Relaxed crystal structures

GaSi3N5 (P63/mmc), relaxed in r2SCAN:
{"group": "P6_3/mmc", "cell": {"a": 2.959, "c": 27.16}, "sites": [["Ga", "2c", "1/3", "2/3", 0.25], ["Si", "2a", 0, 0, 0], ["Si", "4f", "1/3", "2/3", 0.1], ["N", "2d", "1/3", "2/3", 0.75], ["N", "4e", 0, 0, 0.1177], ["N", "4f", "1/3", "2/3", 0.0353]]}

GaSi3N5 (P-6), relaxed in r2SCAN:
{"group": "P-6", "cell": {"a": 10.78, "c": 2.947}, "sites": [["Ga", "3j", 0.0919, 0.1896, 0], ["Si", "3j", 0.3834, 0.2092, 0], ["Si", "3k", 0.2482, 0.4778, 0.5], ["Si", "3k", 0.5368, 0.4997, 0.5], ["N", "3j", 0.1983, 0.1008, 0], ["N", "3j", 0.2063, 0.3816, 0], ["N", "3j", 0.4542, 0.0942, 0], ["N", "3k", 0.4321, 0.5843, 0.5], ["N", "3k", 0.4344, 0.3119, 0.5]]}

GaSi3N5 (Cm), relaxed in r2SCAN:
{"group": "Cm", "cell": {"a": 18.621, "b": 2.948, "c": 10.408, "beta": 100.49}, "sites": [["Ga", "2a", 0.083, 0.5, 0.529], ["Ga", "2a", 0.09, 0.5, 0.1885], ["Ga", "2a", 0.0961, 0.5, 0.8981], ["Si", "2a", -0.0366, 0, -0.0161], ["Si", "2a", -0.0157, 0, 0.6973], ["Si", "2a", 0.9798, 0, 0.3], ["Si", "2a", 0.1991, 0, 0.4155], ["Si", "2a", 0.1899, 0, 0.7212], ["Si", "2a", 0.3398, 0, 0.6339], ["Si", "2a", 0.3171, 0, 0.9181], ["Si", "2a", 0.3389, 0, 0.3343], ["Si", "2a", 0.241, 0.5, 0.1133], ["N", "2a", 0.0236, 0, 0.8711], ["N", "2a", 0.0134, 0, 0.1455], ["N", "2a", 0.0194, 0.5, 0.362], ["N", "2a", 0.0127, 0.5, 0.6395], ["N", "2a", 0.1495, 0.5, 0.0633], ["N", "2a", 0.1692, 0.5, 0.339], ["N", "2a", 0.159, 0.5, 0.7767], ["N", "2a", 0.1518, 0, 0.5523], ["N", "2a", 0.2939, 0, 0.4709], ["N", "2a", 0.2834, 0, 0.7479], ["N", "2a", 0.2712, 0, 0.1985], ["N", "2a", 0.2893, 0.5, 0.9827], ["N", "2a", 0.391, 0.5, 0.6626], ["N", "2a", 0.4126, 0, 0.957], ["N", "2a", 0.3903, 0.5, 0.3266]]}

GaSi3N5 (Pm), relaxed in r2SCAN:
{"group": "Pm", "cell": {"a": 7.615, "b": 2.959, "c": 33.94, "beta": 88.38}, "sites": [["Ga", "1a", 0.776, 0, 0.1619], ["Ga", "1b", 0.0097, 0.5, 0.2271], ["Ga", "1b", 0.4437, 0.5, 0.2037], ["Ga", "1a", 0.2833, 0, 0.2822], ["Ga", "1a", 0.693, 0, 0.2604], ["Ga", "1b", 0.5419, 0.5, 0.3376], ["Ga", "1b", 0.9547, 0.5, 0.3191], ["Ga", "1a", 0.2211, 0, 0.3818], ["Si", "1b", 0.464, 0.5, 0.1165], ["Si", "1a", 0.1699, 0, 0.1564], ["Si", "1a", 0.8075, 0, 0.3873], ["Si", "1a", 0.0243, 0, 0.0802], ["Si", "1b", 0.7168, 0.5, 0.0455], ["Si", "1b", 0.3254, 0.5, 0.0364], ["Si", "1a", 0.5538, 0, 0.8867], ["Si", "1b", 0.2407, 0.5, 0.8531], ["Si", "1b", 0.8511, 0.5, 0.8427], ["Si", "1a", 0.3096, 0, 0.9578], ["Si", "1a", 0.6996, 0, 0.9675], ["Si", "1b", 0.9965, 0.5, 0.9239], ["Si", "1a", 0.0778, 0, 0.6936], ["Si", "1b", 0.7648, 0.5, 0.6596], ["Si", "1b", 0.375, 0.5, 0.6498], ["Si", "1a", 0.8335, 0, 0.7643], ["Si", "1a", 0.2236, 0, 0.7747], ["Si", "1b", 0.5204, 0.5, 0.7308], ["Si", "1a", 0.5952, 0, 0.5004], ["Si", "1b", 0.2878, 0.5, 0.4623], ["Si", "1b", 0.8974, 0.5, 0.4598], ["Si", "1a", 0.3561, 0, 0.5717], ["Si", "1a", 0.7464, 0, 0.5811], ["Si", "1b", 0.0461, 0.5, 0.5377], ["N", "1a", 0.3515, 0, 0.1263], ["N", "1b", 0.616, 0.5, 0.1552], ["N", "1a", 0.9855, 0, 0.1305], ["N", "1a", 0.8628, 0, 0.2155], ["N", "1b", 0.1961, 0.5, 0.1846], ["N", "1b", 0.1286, 0.5, 0.275], ["N", "1a", 0.4635, 0, 0.2372], ["N", "1a", 0.3882, 0, 0.3324], ["N", "1b", 0.727, 0.5, 0.2934], ["N", "1b", 0.6969, 0.5, 0.3795], ["N", "1a", 0.9909, 0, 0.3528], ["N", "1a", 0.8913, 0, 0.4328], ["N", "1a", 0.8197, 0, 0.0595], ["N", "1b", 0.5089, 0.5, 0.067], ["N", "1b", 0.699, 0.5, 0.9953], ["N", "1b", 0.1329, 0.5, 0.0656], ["N", "1a", 0.3472, 0, 0.8666], ["N", "1b", 0.0295, 0.5, 0.8736], ["N", "1b", 0.2229, 0.5, 0.8026], ["N", "1b", 0.6615, 0.5, 0.8729], ["N", "1a", 0.5205, 0, 0.9376], ["N", "1a", 0.3287, 0, 0.0092], ["N", "1a", 0.89, 0, 0.9386], ["N", "1b", 0.2015, 0.5, 0.9455], ["N", "1a", 0.8716, 0, 0.6732], ["N", "1b", 0.5538, 0.5, 0.6805], ["N", "1b", 0.7461, 0.5, 0.6091], ["N", "1b", 0.1855, 0.5, 0.6799], ["N", "1a", 0.0449, 0, 0.7446], ["N", "1a", 0.8511, 0, 0.8156], ["N", "1a", 0.4139, 0, 0.7457], ["N", "1b", 0.7258, 0.5, 0.752], ["N", "1a", 0.3962, 0, 0.4768], ["N", "1b", 0.0815, 0.5, 0.4873], ["N", "1b", 0.2574, 0.5, 0.4125], ["N", "1b", 0.7062, 0.5, 0.4883], ["N", "1a", 0.5655, 0, 0.5514], ["N", "1a", 0.3746, 0, 0.6228], ["N", "1a", 0.9378, 0, 0.5522], ["N", "1b", 0.2492, 0.5, 0.5594]]}

GaSi3N5 (Cm), relaxed in r2SCAN:
{"group": "Cm", "cell": {"a": 17.216, "b": 2.981, "c": 7.594, "beta": 100.02}, "sites": [["Ga", "2a", 0.317, 0, 0.93], ["Ga", "2a", 0.414, 0.5, 0.647], ["Si", "2a", 0.1528, 0, 0.1028], ["Si", "2a", 0.0756, 0.5, 0.7672], ["Si", "2a", 0.0768, 0.5, 0.3776], ["Si", "2a", 0.231, 0.5, 0.5855], ["Si", "2a", 0.306, 0, 0.3178], ["Si", "2a", 0.4347, 0.5, 0.2131], ["N", "2a", 0.1025, 0, 0.8859], ["N", "2a", 0.1315, 0.5, 0.5927], ["N", "2a", 0.9761, 0.5, 0.6901], ["N", "2a", 0.1295, 0.5, 0.2047], ["N", "2a", 0.2487, 0, 0.479], ["N", "2a", 0.3104, 0.5, 0.7684], ["N", "2a", 0.2529, 0, 0.1084], ["N", "2a", 0.4161, 0, 0.0998], ["N", "2a", 0.3639, 0.5, 0.3668], ["N", "2a", 0.5238, 0.5, 0.3488]]}

GaSi3N5 (P21), relaxed in r2SCAN:
{"group": "P2_1", "cell": {"a": 5.109, "b": 4.949, "c": 8.104, "beta": 108.23}, "sites": [["Ga", "2a", 0.144, 0, 0.6109], ["Si", "2a", 0.3398, -0.0015, 0.003], ["Si", "2a", 0.519, 0.0051, 0.3943], ["Si", "2a", 0.9254, 0.006, 0.1937], ["N", "2a", 0.3378, 0.3462, -0.0385], ["N", "2a", 0.5544, 0.3417, 0.4423], ["N", "2a", 0.7407, 0.4394, 0.8045], ["N", "2a", 0.8704, 0.3469, 0.1796], ["N", "2a", 0.1481, 0.3967, 0.6116]]}

GaSi3N5 (P21), relaxed in r2SCAN:
{"group": "P2_1", "cell": {"a": 5.157, "b": 4.916, "c": 15.117, "beta": 90.15}, "sites": [["Ga", "2a", 0.3262, 0.0045, 0.0002], ["Ga", "2a", 0.837, 0, 0.8913], ["Si", "2a", 0.8255, 0.0163, 0.1081], ["Si", "2a", 0.3314, 0.004, 0.2093], ["Si", "2a", 0.8399, -0.0041, 0.3032], ["Si", "2a", 0.8378, -0.0014, 0.4989], ["Si", "2a", 0.3243, -0.0054, 0.5977], ["Si", "2a", 0.8349, -0.0069, 0.6936], ["N", "2a", 0.3194, 0.3922, -0.0102], ["N", "2a", 0.835, 0.354, 0.0952], ["N", "2a", 0.2968, 0.3478, 0.2148], ["N", "2a", 0.8551, 0.3496, 0.3167], ["N", "2a", 0.3452, 0.4298, 0.4048], ["N", "2a", 0.854, 0.3545, 0.4889], ["N", "2a", 0.2759, 0.3488, 0.5993], ["N", "2a", 0.8562, 0.3451, 0.712], ["N", "2a", 0.3407, 0.422, 0.7942], ["N", "2a", 0.8413, 0.3974, 0.8882]]}

GaSi3N5 (C2/m), relaxed in r2SCAN:
{"group": "C2/m", "cell": {"a": 18.306, "b": 2.967, "c": 7.61, "beta": 102.79}, "sites": [["Ga", "4i", 0.9848, 0, 0.7988], ["Si", "4i", 0.8517, 0.5, 0.5948], ["Si", "4i", 0.8674, 0.5, -0.0049], ["Si", "4i", 0.7857, 0, 0.2456], ["N", "4i", 0.9222, 0, 0.0247], ["N", "4i", 0.946, 0.5, 0.6764], ["N", "4i", 0.8106, 0.5, 0.7825], ["N", "4i", 0.8135, 0.5, 0.1546], ["N", "4i", 0.8253, 0, 0.4732]]}

GaSi3N5 (P63/m), relaxed in r2SCAN:
{"group": "P6_3/m", "cell": {"a": 14.915, "c": 2.966}, "sites": [["Ga", "6h", 0.1747, 0.5646, 0.75], ["Si", "6h", 0.0306, 0.3702, 0.25], ["Si", "6h", 0.253, 0.43, 0.25], ["Si", "6h", 0.0921, 0.2051, 0.25], ["N", "6h", 0.1252, 0.334, 0.25], ["N", "6h", 0.1002, 0.5005, 0.25], ["N", "6h", 0.3245, 0.368, 0.25], ["N", "6h", 0.9581, 0.1342, 0.25], ["N", "6h", 0.285, 0.5101, 0.75]]}

Si4CN4 (P21), relaxed in r2SCAN:
{"group": "P2_1", "cell": {"a": 5.182, "b": 4.878, "c": 7.963, "beta": 108.78}, "sites": [["Si", "2a", 0.1411, -0.017, 0.6033], ["Si", "2a", 0.3399, 0.0037, 0], ["Si", "2a", 0.5195, 0, 0.3948], ["Si", "2a", 0.9268, 0.0002, 0.2], ["N", "2a", 0.3409, 0.3558, -0.0347], ["N", "2a", 0.5722, 0.3506, 0.4374], ["N", "2a", 0.7468, 0.4428, 0.8085], ["N", "2a", 0.8651, 0.3526, 0.1939], ["C", "2a", 0.1413, 0.3637, 0.5974]]}

GaSi3N5 (Pna21), relaxed in r2SCAN:
{"group": "Pna2_1", "cell": {"a": 5.283, "b": 15.293, "c": 4.843}, "sites": [["Ga", "4a", 0.1589, 0.1942, 0], ["Si", "4a", 0.1605, 0.9997, 0.0049], ["Si", "4a", 0.1657, 0.4035, 0.0035], ["Si", "4a", 0.1953, 0.802, 0.0112], ["N", "4a", 0.0989, 0.2247, 0.6233], ["N", "4a", 0.1361, 0.9801, 0.6515], ["N", "4a", 0.151, 0.5901, 0.5712], ["N", "4a", 0.2003, 0.8049, 0.6453], ["N", "4a", 0.2332, 0.4038, 0.6533]]}

Si4CN4 (Pna21), relaxed in r2SCAN:
{"group": "Pna2_1", "cell": {"a": 5.196, "b": 15.069, "c": 4.879}, "sites": [["Si", "4a", 0.1688, 0.1982, 0.0017], ["Si", "4a", 0.1572, 1.001, -0.0019], ["Si", "4a", 0.168, 0.4001, 0], ["Si", "4a", 0.1735, 0.8018, 0.0193], ["N", "4a", 0.1261, 0.2214, 0.653], ["N", "4a", 0.1448, 0.9825, 0.646], ["N", "4a", 0.1626, 0.5977, 0.5592], ["C", "4a", 0.1688, 0.7988, 0.6404], ["N", "4a", 0.2305, 0.4052, 0.649]]}
